Relaxed crystal structures

BaSnO2 (P21/c), relaxed in HSE06:
{"group": "P2_1/c", "cell": {"a": 5.28, "b": 11.007, "c": 5.459, "beta": 92.33}, "sites": [["Ba", "4e", 0.0163, 0.1262, 0.2427], ["Sn", "4e", 0.4883, 0.6294, 0.7567], ["O", "4e", 0.1255, 0.1301, 0.732], ["O", "4e", 0.4441, 0.6978, 0.1068]]}

Sn2MoO6 (Cmmm), relaxed in HSE06:
{"group": "Cmmm", "cell": {"a": 6.658, "b": 6.706, "c": 9.519}, "sites": [["Sn", "2a", 0, 0, 0], ["Mo", "4k", 0, 0, 0.3363], ["Sn", "2c", 0.5, 0, 0.5], ["Sn", "4l", 0, 0.5, 0.1674], ["O", "4g", 0.3062, 0, 0], ["O", "8o", 0.2993, 0, 0.3342], ["O", "4j", 0, 0.1969, 0.5], ["O", "8n", 0, 0.1931, 0.1702]]}

HfSnO4 (P-421m), relaxed in HSE06:
{"group": "P-42_1m", "cell": {"a": 4.797, "c": 6.428}, "sites": [["Hf", "2c", 0, 0.5, 0.1254], ["Sn", "2c", 0, 0.5, 0.623], ["O", "4e", 0.3067, 0.8067, 0.1279], ["O", "4e", 0.3034, 0.8034, 0.6238]]}
